Relaxed structures: P4/nmm LaOF(001) on Pn-3m Cu2O(110)

3 cells of LaOF(001) on 2 of Cu2O(110), with [100] along [001]; the film is strained by +4.5% and −1.5% in the plane and −0.9% along its normal. The learned potential PET-MAD placed the film on the substrate, for up to three pairs of terminations. DFT then relaxed up to 6 Å on each side of the interface, with the rest of the substrate held and the rest of the film rigid, and the same atoms of each slab alone.

The interface (64 Cu, 24 F, 24 La and 56 O atoms), relaxed in r2SCAN+rVV10:
168
Lattice="4.2398 0 0 0 11.9919 0 0 0 60.48" pbc="T T F"
Cu 1.817 3.002 7.237
Cu 1.817 8.998 7.237
O 2.245 0.005 7.92
O 0.049 3.002 7.89
O 2.245 6.001 7.92
O 0.049 8.998 7.89
Cu 3.363 1.411 8.048
Cu 3.363 7.407 8.048
Cu 3.365 4.595 8.053
Cu 3.365 10.591 8.053
Cu 1.143 0.005 9.367
Cu 1.143 6.001 9.367
Cu 0.923 2.997 9.553
Cu 0.923 8.993 9.553
O 0.05 0.005 10.867
Cu 3.24 1.518 10.91
O 2.153 3.004 10.933
Cu 3.244 4.486 10.904
O 0.05 6.001 10.867
Cu 3.24 7.514 10.91
O 2.153 9 10.933
Cu 3.244 10.482 10.904
Cu 1.06 0 12.389
Cu 1.06 2.998 12.389
Cu 1.06 5.996 12.389
Cu 1.06 8.994 12.389
O 2.12 0 13.888
Cu 3.18 1.499 13.888
O 0 2.998 13.888
Cu 3.18 4.497 13.888
O 2.12 5.996 13.888
Cu 3.18 7.495 13.888
O 0 8.994 13.888
Cu 3.18 10.493 13.888
Cu 1.06 0 15.386
Cu 1.06 2.998 15.386
Cu 1.06 5.996 15.386
Cu 1.06 8.994 15.386
O 0 0 16.885
Cu 3.18 1.499 16.885
O 2.12 2.998 16.885
Cu 3.18 4.497 16.885
O 0 5.996 16.885
Cu 3.18 7.495 16.885
O 2.12 8.994 16.885
Cu 3.18 10.493 16.885
Cu 1.06 0 18.384
Cu 1.06 2.998 18.384
Cu 1.06 5.996 18.384
Cu 1.06 8.994 18.384
O 2.12 0 19.883
Cu 3.18 1.499 19.883
O 0 2.998 19.883
Cu 3.18 4.497 19.883
O 2.12 5.996 19.883
Cu 3.18 7.495 19.883
O 0 8.994 19.883
Cu 3.18 10.493 19.883
Cu 1.06 0 21.382
Cu 1.06 2.998 21.382
Cu 1.06 5.996 21.382
Cu 1.06 8.994 21.382
O 0 0 22.881
Cu 3.18 1.499 22.881
O 2.12 2.998 22.881
Cu 3.18 4.497 22.881
O 0 5.996 22.881
Cu 3.18 7.495 22.881
O 2.12 8.994 22.881
Cu 3.18 10.493 22.881
Cu 1.06 0 24.38
Cu 1.06 2.998 24.38
Cu 1.06 5.996 24.38
Cu 1.06 8.994 24.38
Cu 3.173 1.477 25.782
O 4.197 2.995 25.838
Cu 3.177 4.516 25.777
O 2.174 6.054 25.825
O 2.164 11.934 25.833
Cu 3.265 7.536 25.861
Cu 3.26 10.455 25.866
O 0.14 8.997 25.982
Cu 0.908 0.08 27.174
Cu 0.916 5.912 27.162
Cu 0.851 2.994 27.45
Cu 1.05 8.99 27.617
O 3.892 0.09 28.542
O 3.897 5.894 28.528
Cu 3.01 7.52 28.628
Cu 3.006 10.455 28.635
Cu 2.795 1.563 28.693
Cu 2.799 4.424 28.684
O 1.75 2.997 29.026
O 2.066 8.984 29.188
Cu 0.918 6.358 29.739
Cu 0.911 11.595 29.747
F 4.004 2.967 30.999
F 1.933 6.844 31.18
F 1.917 11.093 31.19
La 3.171 8.967 32.071
La 3.241 1.05 32.178
La 3.243 4.889 32.174
O 1.14 8.966 33.198
O 1.111 1.002 33.296
O 1.112 4.94 33.291
O 3.302 7.007 33.426
O 3.302 10.926 33.428
O 3.182 2.971 33.548
La 1.143 6.981 34.557
La 1.143 10.951 34.559
La 1.095 2.971 34.666
F 1.128 0.972 36.246
F 3.248 2.971 36.229
F 1.128 4.969 36.246
F 3.248 6.968 36.229
F 1.128 8.967 36.246
F 3.248 10.966 36.229
La 3.248 0.972 37.873
La 3.248 4.969 37.873
La 3.248 8.967 37.873
O 1.129 0.973 39.081
O 3.249 2.971 39.141
O 1.129 4.97 39.081
O 3.249 6.969 39.141
O 1.129 8.967 39.081
O 3.249 10.966 39.141
La 1.129 2.971 40.348
La 1.129 6.968 40.348
La 1.129 10.966 40.348
F 1.128 0.972 41.992
F 3.248 2.971 41.975
F 1.128 4.969 41.992
F 3.248 6.968 41.975
F 1.128 8.967 41.992
F 3.248 10.966 41.975
La 3.248 0.972 43.62
La 3.248 4.969 43.62
La 3.248 8.967 43.62
O 1.129 0.973 44.828
O 1.129 4.97 44.828
O 1.129 8.967 44.828
O 3.249 2.971 44.887
O 3.249 6.969 44.887
O 3.249 10.966 44.887
La 1.129 2.971 46.095
La 1.129 6.968 46.095
La 1.129 10.966 46.095
F 1.128 0.972 47.739
F 3.248 2.971 47.722
F 1.128 4.969 47.739
F 3.248 6.968 47.722
F 1.128 8.967 47.739
F 3.248 10.966 47.722
La 3.24 0.972 49.385
La 3.24 4.969 49.385
La 3.24 8.966 49.385
O 1.127 0.974 50.462
O 1.127 4.971 50.462
O 1.127 8.969 50.462
O 3.246 2.971 50.782
O 3.246 6.968 50.782
O 3.246 10.965 50.782
La 1.126 2.965 51.863
La 1.126 6.962 51.863
La 1.126 10.96 51.863
F 1.149 0.971 53.24
F 1.149 4.968 53.24
F 1.149 8.965 53.24

The strained slab of P4/nmm LaOF(001) alone (24 F, 24 La and 24 O atoms), relaxed in r2SCAN+rVV10:
72
Lattice="4.2398 0 0 0 11.9919 0 0 0 35.84" pbc="T T F"
F 3.261 2.97 6.685
F 3.261 6.967 6.685
F 3.261 10.964 6.685
La 3.249 0.97 8.05
La 3.249 4.968 8.05
La 3.249 8.965 8.05
O 1.129 0.971 9.121
O 1.129 4.968 9.121
O 1.129 8.966 9.121
O 3.248 2.97 9.447
O 3.248 6.967 9.447
O 3.248 10.965 9.447
La 1.128 2.97 10.53
La 1.128 6.967 10.53
La 1.128 10.964 10.53
F 1.128 0.971 12.182
F 3.248 2.97 12.165
F 1.128 4.969 12.182
F 3.248 6.968 12.165
F 1.128 8.966 12.182
F 3.248 10.965 12.165
La 3.248 0.971 13.809
La 3.248 4.969 13.809
La 3.248 8.966 13.809
O 1.129 0.972 15.017
O 1.129 4.969 15.017
O 1.129 8.966 15.017
O 3.249 2.971 15.077
O 3.249 6.968 15.077
O 3.249 10.965 15.077
La 1.129 2.97 16.284
La 1.129 6.968 16.284
La 1.129 10.965 16.284
F 1.128 0.971 17.928
F 3.248 2.97 17.912
F 1.128 4.969 17.928
F 3.248 6.968 17.912
F 1.128 8.966 17.928
F 3.248 10.965 17.912
La 3.248 0.971 19.556
La 3.248 4.969 19.556
La 3.248 8.966 19.556
O 1.129 0.972 20.764
O 3.249 2.971 20.823
O 1.129 4.969 20.764
O 3.249 6.968 20.823
O 1.129 8.966 20.764
O 3.249 10.965 20.823
La 1.129 2.97 22.031
La 1.129 6.968 22.031
La 1.129 10.965 22.031
F 1.128 0.971 23.675
F 3.248 2.97 23.658
F 1.128 4.969 23.675
F 3.248 6.968 23.658
F 1.128 8.966 23.675
F 3.248 10.965 23.658
La 3.24 0.971 25.322
La 3.24 4.968 25.322
La 3.24 8.966 25.322
O 1.127 0.973 26.398
O 1.127 4.971 26.398
O 1.127 8.968 26.398
O 3.246 2.97 26.718
O 3.246 6.967 26.718
O 3.246 10.964 26.718
La 1.126 2.964 27.799
La 1.126 6.962 27.799
La 1.126 10.959 27.799
F 1.149 0.97 29.176
F 1.149 4.967 29.176
F 1.149 8.964 29.176
